Relaxed point defects in MoSeS (P-3m1)

Each is one defect in a periodic cell, named by the atoms that it adds and removes. Nearby atoms may have rearranged, and its site needn't be the most stable one. Unless it was free, the lattice is the bulk crystal's, which may come from another functional.

F in place of one S atom (FMo38S37Se38, charge -1), relaxed in r2SCAN+rVV10:
114
Lattice="-11.3452 -8.4216 0 -12.9659 5.6144 0 -6.483 0 -12.8705" pbc="T T T"
S -20.99 -6.545 -11.361
S -14.634 -6.543 -11.364
S -25.938 -3.714 -11.352
S -22.672 -3.71 -11.376
S -19.433 -3.691 -11.362
S -16.191 -3.688 -11.364
S -12.955 -3.706 -11.369
S -24.312 -0.906 -11.368
S -21.059 -0.892 -11.36
S -17.814 -0.898 -11.352
S -14.566 -0.893 -11.362
S -22.673 1.912 -11.354
S -12.937 1.902 -11.362
F -17.807 -6.027 -11.28
S -11.307 -0.902 -11.345
S -8.031 -0.876 -11.308
S -19.434 1.912 -11.321
S -16.192 1.91 -11.347
S -17.873 4.739 -11.306
Mo -22.646 -5.582 -9.864
Mo -19.383 -5.562 -9.869
Mo -16.242 -5.559 -9.873
Mo -12.979 -5.583 -9.864
Mo -24.301 -2.783 -9.853
Mo -21.06 -2.766 -9.85
Mo -27.564 -2.792 -9.821
Mo -17.812 -2.771 -9.835
Mo -14.568 -2.765 -9.846
Mo -11.333 -2.782 -9.836
Mo -22.688 0.031 -9.843
Mo -19.437 0.027 -9.826
Mo -16.186 0.03 -9.834
Mo -12.941 0.03 -9.841
Mo -9.679 0.016 -9.815
Mo -21.068 2.829 -9.801
Mo -17.799 2.831 -9.8
Mo -14.56 2.836 -9.835
Mo -6.471 -0.065 -9.666
Se -17.812 -6.53 -8.165
Se -14.61 -6.497 -8.173
Se -22.672 -3.717 -8.165
Se -19.441 -3.729 -8.158
Se -16.188 -3.73 -8.156
Se -12.962 -3.724 -8.158
Se -24.325 -0.909 -8.167
Se -12.916 1.908 -8.159
Se -9.669 1.929 -8.168
Se -25.912 -3.71 -8.148
Se -9.731 -3.735 -8.135
Se -8.128 -0.957 -8.058
Se -21.068 -0.91 -8.147
Se -17.812 -0.908 -8.138
Se -14.562 -0.903 -8.146
Se -11.329 -0.907 -8.144
Se -19.433 1.887 -8.121
Se -16.167 1.888 -8.133
Se -17.773 4.663 -8.063
Se -12.97 -7.482 -4.757
Se -21.072 -4.674 -4.756
Se -17.83 -4.676 -4.758
Se -14.586 -4.677 -4.756
Se -11.346 -4.677 -4.757
Se -22.693 -1.868 -4.756
Se -19.453 -1.869 -4.757
Se -16.209 -1.869 -4.758
Se -12.964 -1.873 -4.754
Se -9.728 -1.873 -4.753
Se -6.483 -1.868 -4.755
Se -21.073 0.939 -4.755
Se -17.829 0.941 -4.756
Se -14.587 0.937 -4.757
Se -11.346 0.937 -4.759
Se -8.105 0.94 -4.759
Se -4.864 0.938 -4.758
Se -16.205 3.747 -4.754
Se -12.968 3.744 -4.757
Mo -16.21 -5.611 -3.065
Mo -12.964 -5.613 -3.062
Mo -9.729 -5.612 -3.062
Mo -24.313 -2.805 -3.065
Mo -21.074 -2.802 -3.061
Mo -17.831 -2.805 -3.064
Mo -14.588 -2.805 -3.064
Mo -11.346 -2.811 -3.058
Mo -8.104 -2.804 -3.062
Mo -19.451 0.002 -3.064
Mo -16.208 0.003 -3.064
Mo -12.966 0.001 -3.064
Mo -9.725 0.002 -3.064
Mo -6.484 0.004 -3.065
Mo -3.241 0.004 -3.061
Mo -17.827 2.813 -3.062
Mo -14.587 2.809 -3.062
Mo -11.347 2.808 -3.065
Mo -8.106 2.811 -3.064
S -12.962 -7.484 -1.537
S -17.83 -4.675 -1.544
S -14.587 -4.677 -1.544
S -11.346 -4.683 -1.535
S -8.105 -4.676 -1.543
S -22.698 -1.868 -1.537
S -19.451 -1.867 -1.543
S -16.209 -1.868 -1.546
S -12.968 -1.87 -1.543
S -9.724 -1.869 -1.541
S -6.483 -1.866 -1.543
S -17.829 0.94 -1.545
S -14.586 0.937 -1.544
S -11.346 0.938 -1.543
S -8.105 0.939 -1.545
S -4.863 0.94 -1.544
S -16.205 3.748 -1.54
S -12.966 3.744 -1.544
S -9.728 3.746 -1.543

F in place of one S atom (FMo38S37Se38, atomic moments summing to 0.9 μB), loosely relaxed in r2SCAN+rVV10:
114
Lattice="-11.3452 -8.4216 0 -12.9659 5.6144 0 -6.483 0 -12.8705" pbc="T T T"
S -22.646 -3.686 -11.351
S -20.981 -6.5 -11.341
S -14.587 -6.499 -11.342
S -25.903 -3.685 -11.339
S -19.4 -3.687 -11.342
S -16.166 -3.685 -11.342
S -12.924 -3.685 -11.347
S -24.278 -0.881 -11.35
S -21.028 -0.877 -11.343
S -17.782 -0.887 -11.335
S -14.537 -0.879 -11.343
S -11.285 -0.876 -11.336
S -8.021 -0.866 -11.31
S -22.644 1.929 -11.341
S -19.402 1.931 -11.321
S -16.163 1.925 -11.335
S -12.915 1.927 -11.345
S -17.82 4.749 -11.309
F -17.776 -6.17 -11.135
Mo -22.629 -5.559 -9.838
Mo -12.938 -5.561 -9.837
Mo -19.385 -5.54 -9.826
Mo -16.181 -5.537 -9.827
Mo -24.27 -2.752 -9.831
Mo -17.783 -2.76 -9.812
Mo -11.3 -2.756 -9.822
Mo -27.53 -2.749 -9.815
Mo -21.023 -2.749 -9.829
Mo -14.544 -2.75 -9.827
Mo -19.404 0.048 -9.815
Mo -22.654 0.051 -9.825
Mo -16.155 0.051 -9.818
Mo -12.915 0.057 -9.825
Mo -9.655 0.058 -9.814
Mo -21.035 2.854 -9.798
Mo -17.77 2.854 -9.797
Mo -14.538 2.86 -9.821
Mo -6.439 -0.048 -9.699
Se -17.785 -6.519 -8.15
Se -14.568 -6.477 -8.142
Se -25.89 -3.684 -8.134
Se -22.649 -3.692 -8.14
Se -19.417 -3.705 -8.129
Se -16.155 -3.705 -8.127
Se -12.926 -3.695 -8.136
Se -9.694 -3.705 -8.123
Se -24.283 -0.884 -8.138
Se -21.034 -0.886 -8.129
Se -17.783 -0.886 -8.123
Se -14.534 -0.885 -8.128
Se -11.296 -0.879 -8.134
Se -8.096 -0.922 -8.06
Se -19.404 1.913 -8.116
Se -16.144 1.912 -8.119
Se -12.904 1.929 -8.136
Se -9.657 1.945 -8.142
Se -17.749 4.692 -8.062
Se -12.973 -7.48 -4.751
Se -17.835 -4.674 -4.752
Se -14.592 -4.675 -4.752
Se -19.457 -1.867 -4.75
Se -16.213 -1.867 -4.753
Se -12.968 -1.871 -4.751
Se -6.488 -1.867 -4.753
Se -21.076 0.941 -4.751
Se -17.834 0.942 -4.753
Se -14.589 0.938 -4.754
Se -11.351 0.939 -4.752
Se -8.11 0.941 -4.752
Se -4.868 0.94 -4.752
Se -16.21 3.747 -4.751
Se -12.971 3.747 -4.753
Se -21.076 -4.673 -4.75
Se -11.35 -4.675 -4.75
Se -22.696 -1.866 -4.75
Se -9.732 -1.87 -4.748
Mo -16.215 -5.611 -3.059
Mo -12.972 -5.611 -3.058
Mo -9.732 -5.611 -3.058
Mo -24.318 -2.805 -3.06
Mo -21.08 -2.804 -3.055
Mo -17.836 -2.804 -3.059
Mo -14.594 -2.805 -3.06
Mo -11.352 -2.807 -3.053
Mo -8.11 -2.804 -3.058
Mo -19.456 0.004 -3.059
Mo -16.213 0.003 -3.061
Mo -12.972 0.001 -3.059
Mo -9.732 0.002 -3.058
Mo -6.49 0.003 -3.059
Mo -3.246 0.004 -3.058
Mo -17.833 2.812 -3.06
Mo -14.592 2.809 -3.059
Mo -11.353 2.809 -3.058
Mo -8.112 2.811 -3.058
S -12.969 -7.483 -1.536
S -17.835 -4.674 -1.539
S -14.593 -4.676 -1.539
S -11.351 -4.683 -1.531
S -8.109 -4.675 -1.538
S -22.703 -1.867 -1.532
S -19.456 -1.866 -1.538
S -16.214 -1.867 -1.541
S -12.973 -1.87 -1.537
S -9.729 -1.869 -1.536
S -6.487 -1.867 -1.539
S -17.833 0.94 -1.541
S -14.592 0.938 -1.54
S -11.352 0.938 -1.538
S -8.11 0.939 -1.539
S -4.868 0.94 -1.539
S -16.211 3.747 -1.539
S -12.973 3.746 -1.538
S -9.733 3.747 -1.536

F in place of one S atom (FMo18S17Se18, charge +1), relaxed in HSE06:
54
Lattice="9.7245 0 0 4.8622 8.4216 0 0 0 12.8705" pbc="T T T"
S 3.23 1.892 1.539
S 6.524 1.896 1.539
S 4.879 4.699 1.513
S 8.129 4.675 1.533
S 11.349 4.675 1.538
S 6.483 7.525 1.533
S 12.999 7.525 1.538
S 9.739 7.504 1.554
F 9.745 1.889 1.848
Mo 0.017 0.015 3.048
Mo 3.231 0.024 3.041
Mo 6.514 0.025 3.041
Mo 1.635 2.825 3.045
Mo 4.875 2.819 3.01
Mo 8.117 2.829 3.047
Mo 3.253 5.632 3.011
Mo 6.494 5.629 3.017
Mo 9.734 5.605 3.039
Se 3.255 1.911 4.699
Se 6.505 1.909 4.7
Se 9.744 1.894 4.709
Se 4.877 4.694 4.679
Se 8.098 4.686 4.702
Se 11.381 4.686 4.698
Se 6.476 7.49 4.703
Se 9.738 7.501 4.699
Se 13.003 7.498 4.701
Se 1.603 0.915 8.163
Se 4.842 0.915 8.165
Se 8.081 0.915 8.163
Se 3.223 3.724 8.162
Se 6.46 3.724 8.161
Se 9.703 3.726 8.161
Se 4.841 6.53 8.163
Se 8.083 6.532 8.165
Se 11.324 6.533 8.167
Mo 4.846 2.792 9.827
Mo 8.087 2.792 9.824
Mo 11.328 2.792 9.824
Mo 6.466 5.598 9.826
Mo 9.708 5.597 9.83
Mo 12.95 5.599 9.827
Mo 8.086 8.407 9.831
Mo 11.33 8.407 9.832
Mo 14.57 8.407 9.825
S 1.597 0.92 11.324
S 4.842 0.918 11.326
S 8.09 0.92 11.326
S 3.22 3.723 11.322
S 6.464 3.723 11.322
S 9.705 3.719 11.324
S 4.843 6.532 11.322
S 8.082 6.529 11.325
S 11.327 6.529 11.326

F in place of one S atom (FMo18S17Se18, atomic moments summing to 0.9 μB), relaxed in HSE06:
54
Lattice="9.7245 0 0 4.8622 8.4216 0 0 0 12.8705" pbc="T T T"
S 3.244 1.905 1.545
S 6.549 1.904 1.545
S 8.142 4.726 1.547
S 11.375 4.726 1.55
S 4.9 4.728 1.558
S 6.488 7.535 1.579
S 9.759 7.517 1.562
S 13.031 7.537 1.582
F 9.76 2.234 1.75
Mo 3.259 0.038 3.046
Mo 6.527 0.038 3.046
Mo 4.895 2.834 3.021
Mo 8.151 2.866 3.034
Mo 11.36 2.862 3.03
Mo 3.259 5.641 3.059
Mo 6.53 5.639 3.065
Mo 9.754 5.631 3.06
Mo 4.899 8.333 3.172
Se 3.261 1.928 4.688
Se 6.536 1.926 4.69
Se 9.764 1.879 4.685
Se 4.897 4.694 4.705
Se 8.138 4.682 4.722
Se 11.38 4.682 4.72
Se 9.759 7.528 4.71
Se 6.568 7.474 4.779
Se 12.954 7.478 4.776
Se 1.581 0.894 8.141
Se 4.822 0.894 8.144
Se 8.063 0.893 8.143
Se 3.201 3.702 8.143
Se 6.443 3.702 8.144
Se 9.684 3.704 8.145
Se 4.822 6.507 8.142
Se 8.066 6.51 8.148
Se 11.301 6.508 8.148
Mo 4.826 2.77 9.807
Mo 8.068 2.769 9.808
Mo 11.308 2.769 9.807
Mo 6.446 5.577 9.808
Mo 9.688 5.575 9.814
Mo 12.93 5.577 9.808
Mo 8.067 8.386 9.81
Mo 11.31 8.385 9.81
Mo 14.551 8.383 9.806
S 1.577 0.896 11.307
S 4.823 0.896 11.306
S 8.069 0.895 11.308
S 3.202 3.701 11.304
S 6.444 3.702 11.304
S 9.686 3.697 11.309
S 4.823 6.51 11.303
S 8.062 6.51 11.307
S 11.309 6.51 11.308

F in place of one S atom (FMo18S17Se18, charge -1), relaxed in HSE06:
54
Lattice="9.7245 0 0 4.8622 8.4216 0 0 0 12.8705" pbc="T T T"
S 3.216 1.886 1.529
S 6.543 1.882 1.527
S 4.886 4.734 1.546
S 8.126 4.751 1.534
S 11.363 4.761 1.534
F 9.742 2.416 1.611
S 9.743 7.523 1.555
S 6.44 7.553 1.594
S 13.04 7.556 1.583
Mo 3.244 0.016 3.045
Mo 6.511 0.015 3.042
Mo 4.878 2.834 2.993
Mo 8.157 2.872 2.993
Mo 11.315 2.877 2.987
Mo 6.513 5.637 3.064
Mo 9.739 5.647 3.051
Mo 12.971 5.64 3.054
Mo 4.879 8.325 3.224
Se 3.238 1.931 4.654
Se 6.523 1.926 4.656
Se 9.747 1.888 4.661
Se 4.884 4.677 4.691
Se 8.127 4.67 4.704
Se 11.359 4.673 4.702
Se 9.744 7.53 4.712
Se 6.565 7.462 4.782
Se 12.927 7.461 4.778
Se 1.602 0.917 8.142
Se 4.843 0.917 8.145
Se 8.085 0.917 8.144
Se 3.222 3.724 8.145
Se 6.463 3.724 8.146
Se 9.704 3.727 8.147
Se 4.844 6.529 8.144
Se 8.087 6.53 8.151
Se 11.324 6.531 8.151
Mo 4.846 2.791 9.811
Mo 8.09 2.791 9.811
Mo 11.328 2.791 9.81
Mo 6.467 5.599 9.812
Mo 9.71 5.597 9.818
Mo 12.952 5.599 9.812
Mo 8.088 8.408 9.812
Mo 11.331 8.409 9.813
Mo 14.571 8.404 9.808
S 1.597 0.917 11.311
S 4.844 0.918 11.31
S 8.092 0.917 11.314
S 3.222 3.722 11.309
S 6.465 3.723 11.31
S 9.707 3.718 11.312
S 4.845 6.532 11.309
S 8.083 6.534 11.311
S 11.331 6.535 11.312

I in place of one S atom (IMo18S17Se18, charge -1, atomic moments summing to 1.7 μB), relaxed in r2SCAN+rVV10:
54
Lattice="9.7245 0 0 4.8622 8.4216 0 0 0 12.8705" pbc="T T T"
I 9.728 1.879 1.138
S 3.285 1.893 1.613
S 6.467 1.891 1.616
S 4.883 4.697 1.627
S 11.382 4.726 1.597
S 8.103 4.751 1.584
S 6.538 7.458 1.594
S 9.735 7.498 1.606
S 12.963 7.471 1.614
Mo 3.252 0.011 3.127
Mo 6.483 0.005 3.123
Mo 4.873 2.818 3.136
Mo 1.696 2.879 3.123
Mo 8.039 2.915 3.117
Mo 3.248 5.627 3.136
Mo 6.513 5.635 3.142
Mo 9.738 5.619 3.124
Mo 4.904 8.304 3.127
Se 9.727 1.875 4.707
Se 3.253 1.89 4.831
Se 6.5 1.881 4.823
Se 4.879 4.693 4.833
Se 8.12 4.709 4.842
Se 11.365 4.695 4.835
Se 6.519 7.492 4.843
Se 9.74 7.499 4.813
Se 12.968 7.502 4.826
Se 1.6 0.919 8.066
Se 4.843 0.928 8.067
Se 8.082 0.919 8.067
Se 3.222 3.725 8.079
Se 6.461 3.725 8.081
Se 9.704 3.726 8.066
Se 4.842 6.534 8.083
Se 8.076 6.531 8.07
Se 11.333 6.528 8.071
Mo 4.842 2.792 9.774
Mo 8.084 2.788 9.762
Mo 11.33 2.79 9.762
Mo 6.468 5.601 9.774
Mo 9.706 5.612 9.753
Mo 12.948 5.598 9.773
Mo 8.093 8.404 9.755
Mo 11.322 8.405 9.755
Mo 14.567 8.411 9.765
S 1.619 0.911 11.269
S 4.844 0.915 11.287
S 8.064 0.909 11.269
S 3.217 3.723 11.295
S 6.465 3.724 11.295
S 9.705 3.745 11.26
S 4.842 6.536 11.292
S 8.088 6.538 11.283
S 11.322 6.536 11.286

I in place of one S atom (IMo18S17Se18, atomic moments summing to 0.9 μB), loosely relaxed in r2SCAN+rVV10:
54
Lattice="9.7245 0 0 4.8622 8.4216 0 0 0 12.8705" pbc="T T T"
I 9.744 1.882 1.137
S 3.296 1.896 1.585
S 6.471 1.891 1.583
S 4.883 4.695 1.601
S 8.102 4.738 1.584
S 11.39 4.728 1.584
S 6.535 7.461 1.581
S 9.745 7.506 1.591
S 12.96 7.471 1.582
Mo 3.254 0.02 3.106
Mo 6.502 0.018 3.106
Mo 4.881 2.818 3.116
Mo 1.716 2.873 3.11
Mo 8.05 2.868 3.095
Mo 3.257 5.632 3.115
Mo 6.503 5.63 3.119
Mo 9.745 5.626 3.106
Mo 4.882 8.358 3.076
Se 9.748 1.89 4.696
Se 3.263 1.89 4.817
Se 6.511 1.893 4.808
Se 4.887 4.696 4.811
Se 8.124 4.704 4.809
Se 11.37 4.705 4.815
Se 6.506 7.504 4.8
Se 9.743 7.503 4.789
Se 12.992 7.51 4.798
Se 1.595 0.918 8.077
Se 4.838 0.923 8.077
Se 8.078 0.917 8.077
Se 3.219 3.724 8.089
Se 6.456 3.724 8.09
Se 9.7 3.721 8.08
Se 4.838 6.528 8.09
Se 8.073 6.529 8.079
Se 11.327 6.526 8.078
Mo 4.841 2.789 9.78
Mo 8.078 2.788 9.771
Mo 11.328 2.789 9.771
Mo 6.464 5.598 9.781
Mo 9.703 5.608 9.763
Mo 12.943 5.597 9.78
Mo 8.088 8.401 9.762
Mo 11.318 8.4 9.761
Mo 14.563 8.404 9.769
S 1.613 0.904 11.273
S 4.838 0.909 11.292
S 8.062 0.904 11.271
S 3.216 3.721 11.301
S 6.461 3.721 11.301
S 9.7 3.741 11.271
S 4.838 6.532 11.299
S 8.085 6.534 11.292
S 11.317 6.532 11.291

I in place of one S atom (IMo38S37Se38, charge +1), loosely relaxed in r2SCAN+rVV10:
114
Lattice="-11.3452 -8.4216 0 -12.9659 5.6144 0 -6.483 0 -12.8705" pbc="T T T"
I -17.815 -6.536 -11.709
S -21.112 -6.534 -11.3
S -14.518 -6.535 -11.3
S -25.92 -3.73 -11.29
S -22.69 -3.721 -11.289
S -19.462 -3.682 -11.299
S -16.164 -3.681 -11.299
S -12.938 -3.721 -11.289
S -8.117 -0.969 -11.3
S -24.288 -0.92 -11.288
S -21.062 -0.915 -11.287
S -17.812 -0.922 -11.29
S -14.562 -0.912 -11.289
S -11.332 -0.919 -11.29
S -22.68 1.877 -11.288
S -19.436 1.871 -11.289
S -16.192 1.873 -11.289
S -12.965 1.89 -11.289
S -17.788 4.645 -11.3
Mo -22.694 -5.595 -9.768
Mo -19.495 -5.567 -9.801
Mo -16.13 -5.564 -9.801
Mo -12.936 -5.595 -9.767
Mo -27.542 -2.792 -9.775
Mo -24.303 -2.79 -9.766
Mo -21.066 -2.783 -9.767
Mo -17.812 -2.796 -9.774
Mo -14.559 -2.78 -9.768
Mo -11.325 -2.789 -9.765
Mo -6.47 -0.052 -9.803
Mo -22.676 0.015 -9.763
Mo -19.434 0.009 -9.766
Mo -16.189 0.009 -9.766
Mo -12.949 0.021 -9.765
Mo -9.708 0.017 -9.774
Mo -21.059 2.807 -9.767
Mo -17.811 2.806 -9.768
Mo -14.58 2.821 -9.766
Se -17.814 -6.536 -8.188
Se -14.57 -6.529 -8.08
Se -25.929 -3.727 -8.076
Se -22.688 -3.725 -8.071
Se -19.443 -3.731 -8.081
Se -16.184 -3.73 -8.08
Se -12.943 -3.724 -8.071
Se -9.712 -3.732 -8.068
Se -24.296 -0.922 -8.069
Se -21.059 -0.922 -8.069
Se -17.813 -0.932 -8.076
Se -14.566 -0.918 -8.07
Se -11.325 -0.915 -8.075
Se -8.085 -0.928 -8.081
Se -19.436 1.873 -8.07
Se -16.195 1.876 -8.071
Se -12.962 1.89 -8.07
Se -9.717 1.894 -8.081
Se -17.821 4.684 -8.082
Se -12.979 -7.493 -4.751
Se -11.352 -4.679 -4.751
Se -22.693 -1.88 -4.751
Se -21.073 -4.692 -4.745
Se -17.834 -4.685 -4.74
Se -14.598 -4.681 -4.744
Se -19.446 -1.877 -4.744
Se -16.213 -1.875 -4.736
Se -12.978 -1.868 -4.744
Se -9.726 -1.869 -4.746
Se -6.49 -1.878 -4.737
Se -21.072 0.932 -4.743
Se -17.834 0.928 -4.735
Se -14.596 0.931 -4.736
Se -11.353 0.932 -4.738
Se -8.109 0.931 -4.741
Se -4.879 0.932 -4.747
Se -16.22 3.73 -4.743
Se -12.974 3.733 -4.743
Mo -12.979 -5.619 -3.061
Mo -9.729 -5.619 -3.061
Mo -24.321 -2.818 -3.061
Mo -21.067 -2.82 -3.062
Mo -11.353 -2.8 -3.062
Mo -3.262 -0.012 -3.062
Mo -16.215 -5.623 -3.049
Mo -17.833 -2.815 -3.046
Mo -14.593 -2.813 -3.047
Mo -8.114 -2.814 -3.048
Mo -19.457 -0.009 -3.047
Mo -16.216 -0.007 -3.042
Mo -12.976 -0.003 -3.045
Mo -9.732 -0.004 -3.048
Mo -6.494 -0.007 -3.046
Mo -17.839 2.798 -3.045
Mo -14.597 2.802 -3.047
Mo -11.353 2.802 -3.048
Mo -8.11 2.799 -3.047
S -12.99 -7.502 -1.557
S -11.353 -4.665 -1.559
S -22.682 -1.888 -1.559
S -17.834 -4.687 -1.526
S -14.592 -4.687 -1.529
S -8.115 -4.687 -1.529
S -19.455 -1.882 -1.53
S -16.213 -1.88 -1.523
S -12.971 -1.874 -1.529
S -9.735 -1.875 -1.53
S -6.494 -1.879 -1.525
S -17.839 0.927 -1.523
S -14.595 0.933 -1.523
S -11.352 0.933 -1.526
S -8.112 0.929 -1.525
S -4.872 0.927 -1.53
S -16.22 3.737 -1.528
S -12.974 3.74 -1.529
S -9.729 3.736 -1.53

I in place of one S atom (IMo18S17Se18, atomic moments summing to 0.9 μB), loosely relaxed in HSE06:
54
Lattice="9.7245 0 0 4.8622 8.4216 0 0 0 12.8705" pbc="T T T"
I 9.729 1.884 1.196
S 3.304 1.897 1.628
S 6.47 1.901 1.641
S 4.899 4.709 1.646
S 11.389 4.735 1.628
S 8.116 4.771 1.602
S 6.555 7.469 1.607
S 9.749 7.51 1.622
S 12.973 7.468 1.637
Mo 3.27 0.019 3.122
Mo 6.491 0.007 3.122
Mo 4.88 2.831 3.132
Mo 1.689 2.855 3.094
Mo 8.048 2.934 3.109
Mo 3.264 5.628 3.133
Mo 6.525 5.648 3.136
Mo 9.745 5.642 3.122
Mo 4.924 8.321 3.109
Se 9.723 1.881 4.673
Se 3.256 1.903 4.787
Se 6.505 1.889 4.789
Se 4.895 4.706 4.802
Se 8.132 4.725 4.813
Se 11.37 4.689 4.787
Se 6.525 7.505 4.81
Se 9.752 7.511 4.791
Se 12.982 7.506 4.792
Se 1.587 0.911 8.102
Se 4.831 0.916 8.1
Se 8.075 0.911 8.104
Se 3.214 3.719 8.11
Se 6.45 3.718 8.111
Se 9.693 3.715 8.102
Se 4.832 6.524 8.112
Se 8.067 6.522 8.1
Se 11.319 6.521 8.1
Mo 4.837 2.785 9.775
Mo 8.076 2.786 9.771
Mo 11.322 2.787 9.768
Mo 6.458 5.594 9.776
Mo 9.697 5.598 9.761
Mo 12.94 5.594 9.775
Mo 8.081 8.397 9.761
Mo 11.316 8.398 9.762
Mo 14.561 8.399 9.772
S 1.607 0.904 11.253
S 4.833 0.905 11.263
S 8.06 0.903 11.256
S 3.211 3.717 11.271
S 6.455 3.717 11.272
S 9.696 3.734 11.25
S 4.833 6.527 11.272
S 8.081 6.529 11.262
S 11.311 6.528 11.263

I in place of one S atom (IMo18S17Se18, charge -1, atomic moments summing to 1.8 μB), loosely relaxed in HSE06:
54
Lattice="9.7245 0 0 4.8622 8.4216 0 0 0 12.8705" pbc="T T T"
I 9.737 1.882 1.163
S 3.291 1.896 1.648
S 6.474 1.897 1.649
S 11.383 4.738 1.626
S 8.112 4.761 1.615
S 6.548 7.462 1.622
S 9.743 7.506 1.625
S 12.967 7.474 1.638
S 4.889 4.703 1.661
Mo 3.269 0.002 3.13
Mo 6.483 0.001 3.124
Mo 4.879 2.825 3.142
Mo 1.708 2.896 3.128
Mo 8.043 2.928 3.124
Mo 3.252 5.633 3.141
Mo 6.522 5.641 3.148
Mo 9.743 5.644 3.127
Mo 4.907 8.296 3.13
Se 9.738 1.877 4.684
Se 3.261 1.889 4.805
Se 6.508 1.884 4.796
Se 4.887 4.701 4.806
Se 8.132 4.722 4.82
Se 11.367 4.708 4.813
Se 6.533 7.497 4.82
Se 9.749 7.507 4.796
Se 12.972 7.505 4.804
Se 1.589 0.914 8.089
Se 4.833 0.919 8.09
Se 8.076 0.914 8.09
Se 3.216 3.72 8.1
Se 6.452 3.72 8.101
Se 9.695 3.717 8.09
Se 4.834 6.526 8.102
Se 8.069 6.524 8.09
Se 11.322 6.523 8.091
Mo 4.838 2.786 9.767
Mo 8.077 2.786 9.759
Mo 11.323 2.788 9.758
Mo 6.461 5.596 9.767
Mo 9.699 5.6 9.751
Mo 12.941 5.595 9.767
Mo 8.082 8.399 9.751
Mo 11.318 8.4 9.751
Mo 14.562 8.403 9.761
S 1.609 0.908 11.245
S 8.061 0.906 11.246
S 9.698 3.735 11.241
S 4.835 0.908 11.257
S 3.212 3.718 11.265
S 6.458 3.719 11.266
S 4.835 6.53 11.265
S 8.083 6.532 11.255
S 11.313 6.53 11.257

Cl in place of one Se atom (ClMo18S18Se17, charge -1, atomic moments summing to 1.8 μB), loosely relaxed in r2SCAN+rVV10:
54
Lattice="9.7245 0 0 4.8622 8.4216 0 0 0 12.8705" pbc="T T T"
S 3.25 1.886 1.544
S 6.488 1.88 1.546
S 8.094 4.714 1.549
S 9.736 1.883 1.581
S 4.866 4.692 1.571
S 11.365 4.701 1.552
S 6.473 7.497 1.571
S 9.724 7.497 1.557
S 12.991 7.499 1.575
Mo 1.648 2.836 3.044
Mo 8.092 2.847 3.022
Mo 3.233 0.017 3.076
Mo 6.487 0.005 3.074
Mo 4.865 2.811 3.078
Mo 3.247 5.616 3.096
Mo 6.479 5.624 3.091
Mo 9.732 5.617 3.077
Mo 4.875 8.419 3.105
Se 6.514 1.89 4.749
Se 3.24 1.892 4.766
Se 4.869 4.677 4.779
Se 8.122 4.679 4.773
Se 11.344 4.676 4.781
Se 6.502 7.492 4.792
Se 9.729 7.499 4.757
Se 12.964 7.495 4.778
Cl 9.748 1.788 4.857
Se 1.589 0.91 8.104
Se 4.832 0.913 8.105
Se 8.075 0.911 8.101
Se 3.209 3.716 8.108
Se 6.455 3.716 8.11
Se 9.694 3.714 8.105
Se 4.831 6.526 8.107
Se 8.074 6.524 8.108
Se 11.314 6.521 8.105
Mo 4.834 2.786 9.8
Mo 8.076 2.779 9.802
Mo 11.319 2.782 9.801
Mo 6.458 5.591 9.799
Mo 9.697 5.593 9.799
Mo 12.937 5.589 9.8
Mo 8.076 8.398 9.798
Mo 11.32 8.398 9.799
Mo 14.555 8.401 9.8
S 1.59 0.907 11.319
S 4.832 0.909 11.318
S 8.071 0.908 11.322
S 3.211 3.716 11.321
S 6.454 3.717 11.32
S 9.694 3.717 11.32
S 4.832 6.523 11.317
S 8.074 6.526 11.318
S 11.315 6.524 11.319

Cl in place of one Se atom (ClMo18S18Se17, atomic moments summing to 0.9 μB), loosely relaxed in r2SCAN+rVV10:
54
Lattice="9.7245 0 0 4.8622 8.4216 0 0 0 12.8705" pbc="T T T"
S 6.504 1.89 1.549
S 9.739 1.863 1.549
S 4.88 4.674 1.542
S 8.115 4.655 1.537
S 11.363 4.656 1.536
S 6.53 7.456 1.501
S 9.738 7.48 1.531
S 12.952 7.467 1.504
S 3.249 1.888 1.551
Mo 4.886 8.36 2.951
Mo 6.487 0.003 3.051
Mo 1.626 2.808 3.072
Mo 4.873 2.811 3.074
Mo 8.117 2.811 3.073
Mo 3.249 5.611 3.052
Mo 6.506 5.609 3.053
Mo 9.736 5.598 3.052
Mo 8.119 8.42 3.053
Se 4.878 4.693 4.749
Se 11.367 4.69 4.746
Se 6.482 7.508 4.728
Se 9.742 7.481 4.74
Se 13.006 7.514 4.715
Se 3.253 1.867 4.752
Se 6.497 1.866 4.753
Cl 9.732 1.996 4.764
Se 8.118 4.691 4.757
Se 1.6 0.913 8.108
Se 4.844 0.912 8.11
Se 8.089 0.912 8.108
Se 3.224 3.719 8.111
Se 6.465 3.719 8.111
Se 9.707 3.717 8.109
Se 4.845 6.527 8.111
Se 8.085 6.527 8.109
Se 11.329 6.527 8.107
Mo 4.848 2.786 9.8
Mo 8.09 2.787 9.8
Mo 11.33 2.787 9.801
Mo 6.469 5.593 9.8
Mo 9.711 5.593 9.796
Mo 12.952 5.594 9.8
Mo 8.09 8.401 9.799
Mo 11.331 8.401 9.798
Mo 14.572 8.4 9.801
S 1.604 0.911 11.319
S 4.846 0.91 11.319
S 8.086 0.911 11.319
S 3.225 3.719 11.319
S 6.466 3.718 11.319
S 9.707 3.719 11.318
S 4.845 6.524 11.32
S 8.089 6.524 11.316
S 11.327 6.525 11.316
